Relaxed structures from a DFT study of interstitial B at the basal ⟨a⟩ edge dislocation in Ru (P63/mmc)

They can include metastable forms and reference structures, such as a clean host or a free molecule. Learned potentials proposed many of the starting structures, and made any amorphous part.

The defect in the dipole's cell (BRu744), relaxed in PBEsol with the first 498 atoms held:
745
Lattice="41.8698 0 0 0.0729 25.5336 2.3305 0 0 9.3219" pbc="T T T"
Ru 9.901 5.577 0.554
Ru 4.471 1.298 0.74
Ru 15.733 1.311 0.733
Ru 7.262 1.406 0.698
Ru 10.095 1.443 0.69
Ru 12.938 1.419 0.696
Ru 4.173 5.471 0.749
Ru 16.022 5.474 0.738
Ru 7.103 5.578 0.681
Ru 13.245 5.621 0.669
Ru 37.989 0.869 0.803
Ru 21.319 1.009 0.784
Ru 40.768 1.008 0.784
Ru 1.676 1.15 0.764
Ru 18.534 1.159 0.763
Ru 29.698 4.915 0.788
Ru 32.416 4.92 0.789
Ru 26.981 4.971 0.786
Ru 35.134 4.976 0.785
Ru 24.264 5.072 0.781
Ru 37.849 5.077 0.781
Ru 21.541 5.201 0.775
Ru 40.57 5.202 0.775
Ru 1.43 5.335 0.768
Ru 18.815 5.339 0.767
Ru 8.628 3.496 1.405
Ru 11.547 3.532 1.365
Ru 0.19 3.17 1.537
Ru 20.036 3.173 1.536
Ru 2.963 3.311 1.514
Ru 17.249 3.324 1.504
Ru 5.788 3.47 1.456
Ru 14.428 3.473 1.461
Ru 31.063 7.032 1.546
Ru 25.691 7.139 1.548
Ru 28.376 7.061 1.546
Ru 33.751 7.065 1.547
Ru 36.436 7.144 1.549
Ru 38.963 11.541 1.546
Ru 36.548 2.911 1.566
Ru 22.799 3.031 1.552
Ru 39.3 3.033 1.553
Ru 23.013 7.254 1.551
Ru 39.115 7.257 1.551
Ru 20.35 7.39 1.56
Ru 41.782 7.389 1.557
Ru 2.553 7.53 1.575
Ru 17.712 7.539 1.58
Ru 5.15 7.698 1.622
Ru 15.136 7.723 1.636
Ru 20.576 11.691 1.563
Ru 41.578 11.687 1.561
Ru 2.316 11.837 1.58
Ru 17.971 11.848 1.583
Ru 4.92 11.984 1.602
Ru 15.368 11.998 1.605
Ru 7.533 12.089 1.621
Ru 10.146 12.115 1.636
Ru 12.755 12.094 1.623
Ru 41.43 16 1.55
Ru 2.19 16.139 1.56
Ru 18.112 16.15 1.561
Ru 4.835 16.262 1.568
Ru 7.493 16.35 1.574
Ru 15.468 16.273 1.569
Ru 10.153 16.38 1.577
Ru 12.812 16.356 1.575
Ru 7.663 7.888 1.708
Ru 12.62 7.874 1.74
Ru 10.159 7.818 1.769
Ru 11.422 5.6 2.842
Ru 8.68 5.588 2.918
Ru 8.665 1.425 3.028
Ru 11.523 1.447 3.008
Ru 14.332 1.374 3.049
Ru 5.598 5.536 3.048
Ru 39.378 0.937 3.123
Ru 0.287 1.079 3.105
Ru 19.927 1.083 3.104
Ru 3.072 1.224 3.084
Ru 17.135 1.235 3.081
Ru 5.876 1.366 3.051
Ru 28.34 4.937 3.118
Ru 31.057 4.91 3.119
Ru 33.775 4.941 3.117
Ru 25.622 5.018 3.114
Ru 36.492 5.023 3.114
Ru 22.904 5.135 3.109
Ru 39.209 5.138 3.109
Ru 0.062 5.268 3.103
Ru 20.179 5.269 3.102
Ru 2.804 5.402 3.094
Ru 17.424 5.408 3.087
Ru 14.637 5.551 3.055
Ru 33.728 9.185 3.083
Ru 25.753 9.265 3.088
Ru 36.386 9.271 3.089
Ru 23.11 9.389 3.096
Ru 39.031 9.393 3.096
Ru 20.483 9.535 3.108
Ru 41.662 9.532 3.106
Ru 2.405 9.682 3.123
Ru 17.877 9.694 3.126
Ru 38.906 13.695 3.076
Ru 41.514 13.845 3.095
Ru 2.259 13.991 3.11
Ru 18.035 14.002 3.112
Ru 4.883 14.128 3.126
Ru 15.413 14.139 3.127
Ru 7.516 14.218 3.138
Ru 12.781 14.225 3.141
Ru 10.149 14.255 3.145
Ru 41.309 18.143 3.099
Ru 2.106 18.274 3.105
Ru 18.208 18.285 3.106
Ru 4.784 18.389 3.108
Ru 15.529 18.399 3.109
Ru 7.47 18.469 3.11
Ru 10.157 18.503 3.111
Ru 12.845 18.476 3.11
Ru 41.029 22.362 3.119
Ru 1.918 22.499 3.104
Ru 18.419 22.509 3.104
Ru 4.67 22.621 3.091
Ru 15.664 22.633 3.09
Ru 7.418 22.709 3.08
Ru 10.166 22.745 3.076
Ru 12.916 22.717 3.08
Ru 4.992 9.849 3.151
Ru 15.295 9.866 3.158
Ru 7.577 9.971 3.202
Ru 10.145 9.992 3.228
Ru 12.716 9.982 3.209
Ru 10.095 3.496 3.707
Ru 12.965 3.523 3.729
Ru 4.374 3.387 3.818
Ru 15.847 3.402 3.819
Ru 7.219 3.535 3.766
Ru 6.004 24.78 3.836
Ru 14.339 24.794 3.835
Ru 8.776 24.852 3.818
Ru 11.563 24.857 3.816
Ru 35.174 2.863 3.902
Ru 24.178 2.965 3.89
Ru 37.924 2.969 3.89
Ru 21.42 3.101 3.875
Ru 40.679 3.101 3.876
Ru 1.574 3.241 3.858
Ru 18.645 3.248 3.851
Ru 29.719 7.038 3.877
Ru 32.407 7.041 3.877
Ru 27.032 7.095 3.877
Ru 35.094 7.098 3.878
Ru 24.351 7.192 3.88
Ru 37.776 7.198 3.88
Ru 21.679 7.32 3.885
Ru 40.451 7.322 3.884
Ru 1.236 7.458 3.894
Ru 19.028 7.463 3.896
Ru 3.858 7.61 3.922
Ru 16.419 7.627 3.931
Ru 37.652 11.47 3.869
Ru 21.881 11.614 3.884
Ru 40.271 11.614 3.884
Ru 1.012 11.762 3.901
Ru 19.273 11.769 3.903
Ru 3.618 11.914 3.922
Ru 16.671 11.926 3.925
Ru 6.225 12.043 3.942
Ru 14.065 12.057 3.946
Ru 40.121 15.926 3.873
Ru 0.873 16.07 3.886
Ru 19.427 16.079 3.886
Ru 3.511 16.205 3.895
Ru 16.792 16.215 3.895
Ru 6.163 16.311 3.901
Ru 14.141 16.321 3.902
Ru 8.823 16.374 3.906
Ru 11.482 16.376 3.906
Ru 0.649 20.329 3.881
Ru 3.369 20.455 3.876
Ru 16.955 20.466 3.876
Ru 6.086 20.557 3.871
Ru 8.803 20.618 3.868
Ru 11.521 20.618 3.868
Ru 14.239 20.567 3.871
Ru 39.541 24.381 3.892
Ru 0.451 24.524 3.873
Ru 19.899 24.53 3.872
Ru 3.228 24.663 3.855
Ru 17.116 24.674 3.852
Ru 6.408 7.809 3.983
Ru 13.884 7.835 4.021
Ru 8.841 12.116 3.961
Ru 11.449 12.112 3.962
Ru 8.9 7.882 4.086
Ru 11.399 7.853 4.086
Ru 10.269 5.571 5.209
Ru 13.051 5.58 5.301
Ru 21.319 1.009 5.445
Ru 40.768 1.008 5.445
Ru 1.677 1.151 5.426
Ru 18.533 1.158 5.423
Ru 4.471 1.296 5.399
Ru 15.732 1.314 5.398
Ru 7.263 1.408 5.362
Ru 10.099 1.441 5.35
Ru 12.938 1.415 5.354
Ru 29.699 4.918 5.45
Ru 32.417 4.917 5.449
Ru 26.981 4.971 5.446
Ru 35.133 4.976 5.447
Ru 24.264 5.072 5.442
Ru 37.85 5.078 5.442
Ru 21.542 5.2 5.436
Ru 40.57 5.203 5.437
Ru 1.424 5.335 5.429
Ru 18.805 5.34 5.428
Ru 4.2 5.466 5.408
Ru 16.055 5.485 5.403
Ru 6.974 5.611 5.356
Ru 35.058 9.222 5.416
Ru 24.429 9.324 5.422
Ru 37.711 9.328 5.423
Ru 21.794 9.461 5.431
Ru 40.349 9.462 5.431
Ru 1.101 9.605 5.444
Ru 19.177 9.613 5.447
Ru 40.21 13.77 5.416
Ru 0.951 13.918 5.433
Ru 19.341 13.926 5.434
Ru 3.57 14.062 5.449
Ru 0.77 18.21 5.434
Ru 3.444 18.335 5.437
Ru 16.87 18.346 5.438
Ru 6.126 18.435 5.439
Ru 14.188 18.442 5.44
Ru 8.813 18.493 5.441
Ru 11.502 18.498 5.441
Ru 0.54 22.431 5.442
Ru 3.295 22.563 5.428
Ru 17.041 22.574 5.428
Ru 6.044 22.671 5.416
Ru 8.793 22.734 5.408
Ru 11.54 22.739 5.406
Ru 14.29 22.681 5.415
Ru 37.99 0.869 5.463
Ru 3.703 9.761 5.466
Ru 16.585 9.782 5.469
Ru 6.28 9.925 5.505
Ru 14.003 9.938 5.516
Ru 16.725 14.076 5.45
Ru 6.198 14.183 5.463
Ru 8.833 14.246 5.474
Ru 14.098 14.19 5.466
Ru 11.465 14.251 5.474
Ru 8.864 9.995 5.552
Ru 11.425 9.997 5.553
Ru 8.654 3.524 6.037
Ru 5.778 3.46 6.131
Ru 11.563 3.492 6.06
Ru 14.411 3.491 6.104
Ru 10.173 24.868 6.145
Ru 36.549 2.911 6.227
Ru 22.8 3.03 6.213
Ru 39.301 3.033 6.214
Ru 0.189 3.17 6.199
Ru 20.034 3.174 6.195
Ru 2.968 3.313 6.171
Ru 17.253 3.323 6.17
Ru 31.063 7.032 6.207
Ru 25.691 7.139 6.209
Ru 28.375 7.061 6.207
Ru 33.75 7.065 6.208
Ru 36.436 7.144 6.209
Ru 23.013 7.254 6.212
Ru 39.115 7.258 6.212
Ru 20.35 7.39 6.219
Ru 41.782 7.389 6.219
Ru 2.556 7.528 6.234
Ru 17.717 7.541 6.242
Ru 38.963 11.541 6.207
Ru 20.576 11.691 6.224
Ru 41.578 11.687 6.222
Ru 2.316 11.837 6.241
Ru 17.971 11.849 6.244
Ru 41.43 15.999 6.211
Ru 2.19 16.139 6.221
Ru 18.112 16.15 6.222
Ru 4.835 16.262 6.229
Ru 7.493 16.349 6.235
Ru 15.468 16.273 6.23
Ru 10.152 16.38 6.238
Ru 12.812 16.356 6.235
Ru 41.158 20.264 6.215
Ru 2.01 20.394 6.209
Ru 18.316 20.404 6.209
Ru 4.727 20.509 6.204
Ru 15.597 20.52 6.204
Ru 7.445 20.594 6.2
Ru 10.162 20.626 6.198
Ru 12.879 20.6 6.2
Ru 40.931 24.453 6.213
Ru 1.84 24.595 6.194
Ru 18.507 24.604 6.193
Ru 4.617 24.726 6.174
Ru 15.727 24.736 6.174
Ru 7.388 24.823 6.159
Ru 12.949 24.831 6.153
Ru 5.148 7.696 6.282
Ru 15.139 7.734 6.302
Ru 4.92 11.984 6.263
Ru 15.369 11.998 6.266
Ru 7.533 12.088 6.28
Ru 10.145 12.115 6.297
Ru 12.755 12.094 6.286
Ru 10.139 7.82 6.431
Ru 7.669 7.877 6.381
Ru 12.633 7.89 6.387
Ru 8.727 5.606 7.514
Ru 11.46 5.591 7.553
Ru 3.073 1.223 7.745
Ru 17.135 1.237 7.741
Ru 5.872 1.363 7.715
Ru 8.673 1.441 7.674
Ru 11.529 1.432 7.689
Ru 14.325 1.382 7.705
Ru 5.578 5.539 7.727
Ru 14.614 5.551 7.693
Ru 33.728 9.184 7.744
Ru 25.753 9.266 7.749
Ru 38.906 13.695 7.737
Ru 7.418 22.709 7.742
Ru 10.167 22.744 7.737
Ru 12.915 22.716 7.74
Ru 39.378 0.937 7.785
Ru 0.286 1.079 7.766
Ru 19.926 1.083 7.765
Ru 28.34 4.937 7.779
Ru 31.057 4.91 7.78
Ru 33.775 4.941 7.779
Ru 25.622 5.018 7.775
Ru 36.492 5.023 7.775
Ru 22.904 5.135 7.77
Ru 39.209 5.138 7.77
Ru 0.06 5.268 7.764
Ru 20.178 5.269 7.763
Ru 2.807 5.401 7.752
Ru 17.427 5.41 7.752
Ru 36.386 9.271 7.75
Ru 23.109 9.389 7.757
Ru 39.031 9.393 7.757
Ru 20.483 9.535 7.768
Ru 41.662 9.532 7.768
Ru 2.405 9.682 7.783
Ru 17.878 9.694 7.788
Ru 4.992 9.846 7.812
Ru 15.296 9.871 7.82
Ru 41.515 13.844 7.756
Ru 2.259 13.991 7.771
Ru 18.035 14.002 7.772
Ru 4.883 14.127 7.786
Ru 15.413 14.14 7.789
Ru 7.516 14.219 7.8
Ru 12.781 14.225 7.801
Ru 10.149 14.255 7.806
Ru 41.309 18.143 7.761
Ru 2.105 18.275 7.767
Ru 18.207 18.285 7.767
Ru 4.785 18.389 7.769
Ru 15.53 18.399 7.77
Ru 7.469 18.47 7.771
Ru 10.158 18.503 7.772
Ru 12.845 18.476 7.771
Ru 41.028 22.362 7.781
Ru 1.919 22.499 7.765
Ru 18.419 22.508 7.765
Ru 4.671 22.622 7.751
Ru 15.664 22.633 7.752
Ru 7.572 9.978 7.861
Ru 10.147 9.992 7.889
Ru 12.711 9.979 7.872
Ru 7.233 3.523 8.403
Ru 10.09 3.501 8.373
Ru 12.978 3.547 8.415
Ru 21.419 3.101 8.536
Ru 40.678 3.101 8.538
Ru 1.576 3.241 8.517
Ru 18.647 3.249 8.515
Ru 4.365 3.387 8.488
Ru 15.836 3.402 8.469
Ru 29.719 7.039 8.538
Ru 32.407 7.04 8.538
Ru 27.032 7.094 8.539
Ru 35.094 7.1 8.539
Ru 24.351 7.193 8.541
Ru 37.776 7.197 8.541
Ru 21.679 7.32 8.545
Ru 40.451 7.322 8.545
Ru 37.652 11.469 8.53
Ru 21.881 11.613 8.545
Ru 40.271 11.614 8.545
Ru 40.12 15.926 8.534
Ru 0.873 16.071 8.547
Ru 19.428 16.078 8.547
Ru 0.649 20.33 8.542
Ru 3.37 20.455 8.537
Ru 16.956 20.466 8.537
Ru 6.086 20.557 8.532
Ru 8.803 20.615 8.529
Ru 11.521 20.622 8.529
Ru 14.238 20.566 8.532
Ru 0.45 24.524 8.534
Ru 19.899 24.531 8.533
Ru 3.229 24.663 8.515
Ru 17.116 24.675 8.513
Ru 6.003 24.781 8.498
Ru 8.778 24.85 8.479
Ru 14.338 24.793 8.495
Ru 11.565 24.858 8.479
Ru 35.175 2.863 8.563
Ru 24.178 2.964 8.551
Ru 37.923 2.969 8.551
Ru 1.237 7.458 8.554
Ru 19.03 7.463 8.559
Ru 3.858 7.607 8.583
Ru 16.42 7.631 8.595
Ru 1.012 11.762 8.562
Ru 19.273 11.769 8.564
Ru 3.618 11.912 8.583
Ru 16.671 11.928 8.587
Ru 6.224 12.047 8.604
Ru 8.841 12.112 8.62
Ru 11.449 12.118 8.625
Ru 14.064 12.053 8.607
Ru 3.511 16.204 8.556
Ru 16.792 16.216 8.557
Ru 6.163 16.312 8.562
Ru 14.141 16.32 8.564
Ru 8.823 16.373 8.567
Ru 11.483 16.377 8.567
Ru 39.541 24.382 8.554
Ru 6.411 7.811 8.66
Ru 13.888 7.837 8.66
Ru 8.905 7.877 8.739
Ru 11.405 7.865 8.753
Ru 35.058 9.221 10.077
Ru 24.429 9.323 10.083
Ru 37.71 9.328 10.084
Ru 21.794 9.461 10.093
Ru 40.349 9.461 10.092
Ru 1.102 9.605 10.105
Ru 19.177 9.613 10.107
Ru 3.701 9.763 10.126
Ru 16.581 9.779 10.133
Ru 40.21 13.77 10.077
Ru 0.951 13.918 10.094
Ru 19.341 13.926 10.095
Ru 3.57 14.063 10.11
Ru 16.725 14.075 10.112
Ru 6.198 14.181 10.124
Ru 8.833 14.248 10.134
Ru 11.465 14.249 10.136
Ru 14.098 14.192 10.126
Ru 0.77 18.21 10.094
Ru 3.444 18.335 10.098
Ru 16.87 18.346 10.099
Ru 6.126 18.434 10.101
Ru 14.188 18.444 10.101
Ru 8.813 18.495 10.102
Ru 11.502 18.497 10.102
Ru 0.54 22.431 10.102
Ru 3.295 22.563 10.089
Ru 17.041 22.575 10.089
Ru 6.044 22.671 10.077
Ru 8.793 22.735 10.068
Ru 11.541 22.739 10.069
Ru 14.289 22.68 10.076
Ru 6.283 9.923 10.167
Ru 14.004 9.938 10.177
Ru 8.863 10.001 10.21
Ru 11.424 9.991 10.218
Ru 4.617 24.724 10.837
Ru 15.725 24.739 10.833
Ru 7.392 24.823 10.816
Ru 12.953 24.833 10.817
Ru 10.167 24.869 10.807
Ru 41.159 20.264 10.876
Ru 2.01 20.394 10.87
Ru 18.316 20.404 10.87
Ru 4.728 20.509 10.865
Ru 15.597 20.52 10.865
Ru 7.445 20.593 10.861
Ru 10.162 20.626 10.859
Ru 12.88 20.6 10.861
Ru 40.932 24.453 10.874
Ru 1.84 24.595 10.855
Ru 18.506 24.604 10.854
Ru 26.878 0.748 0.812
Ru 29.66 0.659 0.825
Ru 32.43 0.672 0.831
Ru 35.216 0.752 0.811
Ru 24.097 0.87 0.8
Ru 28.437 11.307 1.526
Ru 31.073 11.271 1.522
Ru 33.708 11.312 1.525
Ru 25.806 11.397 1.536
Ru 36.34 11.406 1.535
Ru 23.186 11.539 1.548
Ru 28.502 15.543 1.475
Ru 31.08 15.504 1.46
Ru 33.658 15.539 1.483
Ru 25.92 15.671 1.517
Ru 36.233 15.69 1.521
Ru 23.342 15.849 1.539
Ru 38.818 15.85 1.539
Ru 28.308 2.815 1.573
Ru 31.049 2.782 1.578
Ru 33.798 2.82 1.573
Ru 25.555 2.907 1.562
Ru 20.735 16.002 1.553
Ru 32.484 19.882 1.894
Ru 31.096 17.688 2.922
Ru 28.462 13.432 3.048
Ru 31.077 13.411 3.041
Ru 28.594 17.64 2.951
Ru 33.557 17.648 2.959
Ru 26.085 17.832 3.048
Ru 33.828 0.703 3.149
Ru 25.487 0.808 3.135
Ru 36.604 0.811 3.138
Ru 22.706 0.941 3.121
Ru 28.408 9.178 3.086
Ru 31.069 9.153 3.084
Ru 33.692 13.441 3.052
Ru 25.853 13.546 3.063
Ru 36.301 13.551 3.064
Ru 23.251 13.692 3.08
Ru 20.646 13.848 3.097
Ru 36.076 17.849 3.058
Ru 23.498 18.001 3.086
Ru 38.67 18.003 3.088
Ru 20.865 18.148 3.1
Ru 23.941 22.225 3.139
Ru 38.267 22.225 3.14
Ru 21.171 22.368 3.117
Ru 28.275 0.693 3.156
Ru 31.04 0.65 3.161
Ru 29.621 22.02 3.217
Ru 26.749 22.065 3.178
Ru 35.479 22.081 3.159
Ru 32.573 21.995 3.281
Ru 29.793 15.518 3.79
Ru 32.363 15.53 3.794
Ru 27.219 15.612 3.827
Ru 34.945 15.61 3.839
Ru 29.68 2.787 3.908
Ru 32.424 2.792 3.906
Ru 26.932 2.853 3.899
Ru 27.121 11.346 3.859
Ru 29.756 11.277 3.852
Ru 32.389 11.284 3.852
Ru 35.025 11.35 3.861
Ru 24.496 11.465 3.871
Ru 24.638 15.765 3.861
Ru 37.52 15.773 3.859
Ru 22.043 15.927 3.876
Ru 34.329 19.919 3.937
Ru 28.046 19.965 3.935
Ru 25.118 20.061 3.915
Ru 37.059 20.069 3.901
Ru 22.391 20.201 3.888
Ru 39.807 20.196 3.889
Ru 19.668 20.338 3.882
Ru 28.272 24.122 3.933
Ru 33.962 24.126 3.932
Ru 25.469 24.24 3.907
Ru 36.757 24.245 3.908
Ru 22.674 24.386 3.889
Ru 31.108 24.044 3.973
Ru 30.841 19.93 4.075
Ru 29.858 17.647 5.253
Ru 27.348 17.725 5.339
Ru 32.3 17.65 5.264
Ru 27.078 9.215 5.418
Ru 29.738 9.158 5.415
Ru 32.398 9.159 5.415
Ru 29.773 13.412 5.373
Ru 32.382 13.414 5.374
Ru 27.155 13.477 5.383
Ru 34.995 13.49 5.389
Ru 24.553 13.617 5.401
Ru 37.602 13.621 5.401
Ru 21.95 13.77 5.418
Ru 34.809 17.749 5.367
Ru 24.803 17.923 5.402
Ru 37.362 17.929 5.405
Ru 22.186 18.076 5.424
Ru 39.988 18.072 5.425
Ru 19.536 18.217 5.434
Ru 19.791 22.44 5.44
Ru 26.884 0.742 5.478
Ru 29.658 0.655 5.488
Ru 32.441 0.662 5.487
Ru 35.215 0.755 5.478
Ru 24.097 0.872 5.46
Ru 28.176 22.036 5.531
Ru 34.067 22.028 5.509
Ru 25.338 22.151 5.483
Ru 36.87 22.157 5.485
Ru 22.553 22.299 5.456
Ru 39.656 22.295 5.454
Ru 31.113 21.936 5.621
Ru 28.505 15.546 6.132
Ru 31.076 15.536 6.117
Ru 33.647 15.571 6.146
Ru 28.308 2.813 6.232
Ru 31.053 2.781 6.237
Ru 33.796 2.82 6.234
Ru 25.557 2.905 6.224
Ru 28.438 11.305 6.184
Ru 31.072 11.276 6.18
Ru 33.708 11.312 6.186
Ru 25.807 11.4 6.195
Ru 36.339 11.408 6.195
Ru 23.187 11.539 6.208
Ru 25.931 15.685 6.175
Ru 36.227 15.695 6.18
Ru 23.344 15.848 6.199
Ru 38.818 15.85 6.199
Ru 20.737 16.002 6.213
Ru 26.559 20.014 6.24
Ru 23.749 20.133 6.228
Ru 38.45 20.132 6.222
Ru 21.025 20.27 6.215
Ru 24.069 24.317 6.226
Ru 38.157 24.316 6.228
Ru 21.283 24.46 6.211
Ru 29.365 19.905 6.319
Ru 32.91 19.89 6.314
Ru 35.654 20.016 6.263
Ru 29.699 24.034 6.301
Ru 32.548 24.088 6.263
Ru 26.867 24.179 6.251
Ru 35.36 24.187 6.252
Ru 28.57 17.638 7.627
Ru 31.063 17.681 7.57
Ru 28.408 9.182 7.746
Ru 31.068 9.152 7.744
Ru 28.461 13.437 7.709
Ru 31.075 13.4 7.698
Ru 33.689 13.444 7.711
Ru 25.85 13.54 7.72
Ru 36.301 13.551 7.722
Ru 23.25 13.693 7.741
Ru 33.54 17.672 7.67
Ru 26.077 17.845 7.704
Ru 36.077 17.847 7.706
Ru 23.488 17.998 7.742
Ru 38.672 18.002 7.747
Ru 31.055 0.646 7.816
Ru 28.266 0.694 7.806
Ru 33.824 0.706 7.816
Ru 25.49 0.804 7.8
Ru 36.603 0.809 7.801
Ru 22.707 0.94 7.783
Ru 20.646 13.847 7.757
Ru 20.864 18.148 7.762
Ru 26.719 22.093 7.833
Ru 35.485 22.104 7.838
Ru 23.934 22.232 7.795
Ru 38.278 22.227 7.794
Ru 21.167 22.37 7.779
Ru 29.662 21.897 7.948
Ru 32.69 21.993 7.853
Ru 29.794 15.521 8.446
B 29.744 19.321 8.436
Ru 27.121 11.341 8.521
Ru 29.755 11.278 8.512
Ru 32.39 11.28 8.513
Ru 35.024 11.35 8.519
Ru 24.495 11.464 8.532
Ru 32.355 15.524 8.454
Ru 27.206 15.589 8.488
Ru 34.938 15.612 8.489
Ru 24.636 15.766 8.518
Ru 37.52 15.773 8.522
Ru 22.042 15.926 8.539
Ru 22.382 20.203 8.549
Ru 19.665 20.337 8.544
Ru 29.681 2.789 8.566
Ru 32.422 2.792 8.569
Ru 26.933 2.856 8.558
Ru 34.351 19.926 8.576
Ru 25.074 20.059 8.557
Ru 37.084 20.067 8.559
Ru 39.809 20.195 8.551
Ru 31.136 24.05 8.595
Ru 28.287 24.075 8.6
Ru 33.963 24.116 8.606
Ru 25.463 24.244 8.573
Ru 36.764 24.248 8.572
Ru 22.674 24.387 8.55
Ru 27.783 19.93 8.662
Ru 31.623 19.945 8.842
Ru 29.768 13.4 10.029
Ru 32.384 13.405 10.033
Ru 27.153 13.475 10.047
Ru 35.001 13.482 10.044
Ru 29.822 17.587 9.966
Ru 32.331 17.601 9.963
Ru 27.319 17.692 10.016
Ru 34.818 17.729 10.004
Ru 27.079 9.215 10.079
Ru 29.738 9.156 10.076
Ru 32.399 9.159 10.076
Ru 24.549 13.612 10.061
Ru 37.604 13.62 10.062
Ru 21.949 13.77 10.08
Ru 24.788 17.916 10.061
Ru 37.373 17.925 10.066
Ru 22.181 18.076 10.087
Ru 39.988 18.073 10.088
Ru 19.536 18.217 10.095
Ru 25.342 22.149 10.145
Ru 36.88 22.156 10.137
Ru 22.551 22.298 10.119
Ru 39.653 22.293 10.119
Ru 19.791 22.441 10.101
Ru 28.175 21.996 10.209
Ru 31.173 22.026 10.239
Ru 34.012 21.987 10.217
Ru 26.501 19.982 10.931
Ru 35.702 19.993 10.909
Ru 23.765 20.135 10.89
Ru 38.43 20.133 10.884
Ru 21.022 20.271 10.877
Ru 29.69 24.083 10.924
Ru 26.873 24.165 10.914
Ru 35.352 24.167 10.909
Ru 24.071 24.312 10.891
Ru 38.154 24.316 10.892
Ru 21.283 24.459 10.872
Ru 29.759 19.955 10.953
Ru 32.552 24.073 10.956
